Relaxed structures from a DFT study of NH2 adsorbed on bare Mo(110)

They can include metastable forms and reference structures, such as a clean host or a free molecule. Learned potentials proposed many of the starting structures, and made any amorphous part.

A slab (H2Mo64N), relaxed in r2SCAN+rVV10 with the first 32 atoms held:
67
Lattice="10.8912 0 0 -3.6304 10.2683 0 0 0 24" pbc="T T F"
Mo 0.908 1.284 5
Mo 3.63 1.284 5
Mo 6.353 1.284 5
Mo 9.076 1.284 5
Mo 0 3.851 5
Mo 2.723 3.851 5
Mo 5.446 3.851 5
Mo 8.168 3.851 5
Mo -0.908 6.418 5
Mo 1.815 6.418 5
Mo 4.538 6.418 5
Mo 7.261 6.418 5
Mo -1.815 8.985 5
Mo 0.908 8.985 5
Mo 3.63 8.985 5
Mo 6.353 8.985 5
Mo 0 0 7.223
Mo 2.723 0 7.223
Mo 5.446 0 7.223
Mo 8.168 0 7.223
Mo -0.908 2.567 7.223
Mo 1.815 2.567 7.223
Mo 4.538 2.567 7.223
Mo 7.261 2.567 7.223
Mo -1.815 5.134 7.223
Mo 0.908 5.134 7.223
Mo 3.63 5.134 7.223
Mo 6.353 5.134 7.223
Mo -2.723 7.701 7.223
Mo 0 7.701 7.223
Mo 2.723 7.701 7.223
Mo 5.446 7.701 7.223
Mo 6.357 1.283 9.441
Mo 2.708 3.854 9.45
Mo 7.276 6.414 9.449
Mo 3.627 8.985 9.441
Mo 0.907 1.284 9.457
Mo 3.631 1.283 9.459
Mo 9.078 1.284 9.452
Mo -0.002 3.852 9.454
Mo 5.436 3.863 9.466
Mo 8.162 3.86 9.452
Mo -0.906 6.416 9.454
Mo 1.821 6.408 9.452
Mo 4.548 6.405 9.466
Mo -1.814 8.985 9.457
Mo 0.906 8.983 9.452
Mo 6.353 8.985 9.459
Mo 4.528 2.517 11.546
Mo 5.456 7.75 11.547
Mo 0.014 0.004 11.589
Mo 8.157 0.012 11.584
Mo 1.804 2.574 11.588
Mo 7.256 2.559 11.576
Mo 9.979 2.569 11.583
Mo 0.932 5.128 11.587
Mo 9.052 5.139 11.586
Mo -2.712 7.694 11.588
Mo 0.004 7.698 11.584
Mo 2.728 7.708 11.576
Mo -0.922 10.263 11.589
Mo 1.827 10.256 11.584
Mo 6.352 5.096 11.681
Mo 3.631 5.173 11.681
N 4.991 5.129 13.367
H 5.046 4.31 13.966
H 4.936 5.944 13.971

A slab (H2Mo64N), relaxed in rev-vdW-DF2 with the first 32 atoms held:
67
Lattice="10.9054 0 0 -3.6351 10.2817 0 0 0 24.0312" pbc="T T F"
Mo 0.909 1.286 5.007
Mo 3.635 1.286 5.007
Mo 6.361 1.286 5.007
Mo 9.088 1.286 5.007
Mo 0 3.856 5.007
Mo 2.727 3.856 5.007
Mo 5.453 3.856 5.007
Mo 8.179 3.856 5.007
Mo -0.909 6.426 5.007
Mo 1.817 6.426 5.007
Mo 4.544 6.426 5.007
Mo 7.27 6.426 5.007
Mo -1.817 8.997 5.007
Mo 0.909 8.997 5.007
Mo 3.635 8.997 5.007
Mo 6.361 8.997 5.007
Mo 0 0 7.232
Mo 2.727 0 7.232
Mo 5.453 0 7.232
Mo 8.179 0 7.232
Mo -0.909 2.57 7.232
Mo 1.817 2.57 7.232
Mo 4.544 2.57 7.232
Mo 7.27 2.57 7.232
Mo -1.817 5.141 7.232
Mo 0.909 5.141 7.232
Mo 3.635 5.141 7.232
Mo 6.361 5.141 7.232
Mo -2.727 7.711 7.232
Mo 0 7.711 7.232
Mo 2.727 7.711 7.232
Mo 5.453 7.711 7.232
Mo 0.907 1.284 9.462
Mo 3.632 1.286 9.452
Mo 6.362 1.286 9.467
Mo 9.088 1.284 9.466
Mo -0.001 3.854 9.467
Mo 2.73 3.855 9.452
Mo 5.455 3.856 9.462
Mo 8.179 3.857 9.466
Mo -0.923 6.43 9.46
Mo 1.807 6.439 9.478
Mo 4.537 6.436 9.463
Mo 7.268 6.428 9.465
Mo -1.811 8.986 9.463
Mo 0.919 8.983 9.477
Mo 3.649 8.992 9.46
Mo 6.363 8.994 9.465
Mo 2.732 0.006 11.59
Mo 5.467 0.051 11.558
Mo 1.829 2.557 11.597
Mo 4.532 2.584 11.597
Mo 7.285 2.576 11.602
Mo 9.982 2.565 11.602
Mo 0.894 5.09 11.558
Mo 3.629 5.134 11.59
Mo 6.357 5.144 11.595
Mo 9.079 5.146 11.602
Mo -2.701 7.705 11.6
Mo 5.427 7.717 11.6
Mo -3.63 10.279 11.595
Mo 4.553 10.276 11.602
Mo 2.728 7.668 11.695
Mo -0.002 7.754 11.695
N 1.363 7.711 13.382
H 1.41 6.886 13.989
H 1.316 8.537 13.988

A slab (H2Mo64N), relaxed in vdW-DF2 with the first 32 atoms held:
67
Lattice="11.1831 0 0 -3.7277 10.5435 0 0 0 24.6432" pbc="T T F"
Mo 0.932 1.318 5.134
Mo 3.727 1.318 5.134
Mo 6.523 1.318 5.134
Mo 9.319 1.318 5.134
Mo 0 3.954 5.134
Mo 2.796 3.954 5.134
Mo 5.592 3.954 5.134
Mo 8.387 3.954 5.134
Mo -0.932 6.59 5.134
Mo 1.864 6.59 5.134
Mo 4.66 6.59 5.134
Mo 7.456 6.59 5.134
Mo -1.864 9.226 5.134
Mo 0.932 9.226 5.134
Mo 3.727 9.226 5.134
Mo 6.523 9.226 5.134
Mo 0 0 7.417
Mo 2.796 0 7.417
Mo 5.592 0 7.417
Mo 8.387 0 7.417
Mo -0.932 2.636 7.417
Mo 1.864 2.636 7.417
Mo 4.66 2.636 7.417
Mo 7.456 2.636 7.417
Mo -1.864 5.272 7.417
Mo 0.932 5.272 7.417
Mo 3.727 5.272 7.417
Mo 6.523 5.272 7.417
Mo -2.796 7.907 7.417
Mo 0 7.907 7.417
Mo 2.796 7.907 7.417
Mo 5.592 7.907 7.417
Mo 0.93 1.316 9.707
Mo 3.722 1.319 9.695
Mo 6.523 1.321 9.711
Mo 9.318 1.317 9.711
Mo 0 3.95 9.711
Mo 2.801 3.952 9.695
Mo 5.593 3.955 9.707
Mo 8.389 3.955 9.711
Mo -0.947 6.595 9.706
Mo 1.852 6.605 9.728
Mo 4.651 6.602 9.708
Mo 7.452 6.592 9.711
Mo -1.855 9.213 9.707
Mo 0.944 9.21 9.728
Mo 3.743 9.22 9.706
Mo 6.526 9.223 9.711
Mo 5.613 0.069 11.849
Mo 0.91 5.203 11.849
Mo 2.799 0.004 11.888
Mo 1.878 2.622 11.894
Mo 4.646 2.65 11.894
Mo 7.477 2.645 11.9
Mo 10.23 2.626 11.9
Mo 3.724 5.268 11.888
Mo 6.516 5.276 11.891
Mo 9.312 5.278 11.899
Mo -2.761 7.898 11.9
Mo 5.557 7.917 11.9
Mo -3.721 10.539 11.891
Mo 4.667 10.537 11.899
Mo 2.811 7.851 12.006
Mo -0.015 7.964 12.006
N 1.398 7.908 13.728
H 1.428 7.09 14.335
H 1.368 8.726 14.335

A slab (H2Mo64N), relaxed in RPBE with the first 32 atoms held:
67
Lattice="10.9969 0 0 -3.6656 10.3679 0 0 0 24.2328" pbc="T T F"
Mo 0.917 1.297 5.049
Mo 3.665 1.297 5.049
Mo 6.415 1.297 5.049
Mo 9.164 1.297 5.049
Mo 0 3.888 5.049
Mo 2.749 3.888 5.049
Mo 5.499 3.888 5.049
Mo 8.247 3.888 5.049
Mo -0.917 6.48 5.049
Mo 1.833 6.48 5.049
Mo 4.582 6.48 5.049
Mo 7.331 6.48 5.049
Mo -1.833 9.072 5.049
Mo 0.917 9.072 5.049
Mo 3.665 9.072 5.049
Mo 6.415 9.072 5.049
Mo 0 0 7.293
Mo 2.749 0 7.293
Mo 5.499 0 7.293
Mo 8.247 0 7.293
Mo -0.917 2.592 7.293
Mo 1.833 2.592 7.293
Mo 4.582 2.592 7.293
Mo 7.331 2.592 7.293
Mo -1.833 5.184 7.293
Mo 0.917 5.184 7.293
Mo 3.665 5.184 7.293
Mo 6.415 5.184 7.293
Mo -2.749 7.776 7.293
Mo 0 7.776 7.293
Mo 2.749 7.776 7.293
Mo 5.499 7.776 7.293
Mo 0.915 1.294 9.545
Mo 3.662 1.297 9.534
Mo 6.415 1.298 9.55
Mo 9.164 1.295 9.55
Mo 0 3.886 9.55
Mo 2.753 3.887 9.535
Mo 5.5 3.89 9.545
Mo 8.247 3.888 9.55
Mo -0.931 6.483 9.543
Mo 4.574 6.492 9.547
Mo 7.329 6.482 9.548
Mo -1.824 9.06 9.547
Mo 3.681 9.069 9.543
Mo 6.417 9.07 9.548
Mo 1.822 6.493 9.562
Mo 0.928 9.058 9.562
Mo 2.756 0.007 11.684
Mo 5.514 0.054 11.65
Mo 1.844 2.578 11.69
Mo 4.57 2.606 11.69
Mo 7.346 2.599 11.695
Mo 10.066 2.585 11.695
Mo 0.9 5.13 11.65
Mo 3.659 5.177 11.684
Mo 6.41 5.187 11.69
Mo 9.154 5.191 11.695
Mo -2.721 7.77 11.694
Mo 5.47 7.782 11.694
Mo -3.661 10.364 11.69
Mo 4.592 10.361 11.695
Mo 2.744 7.732 11.798
Mo 0.005 7.819 11.798
N 1.374 7.776 13.509
H 1.419 6.954 14.115
H 1.33 8.598 14.115
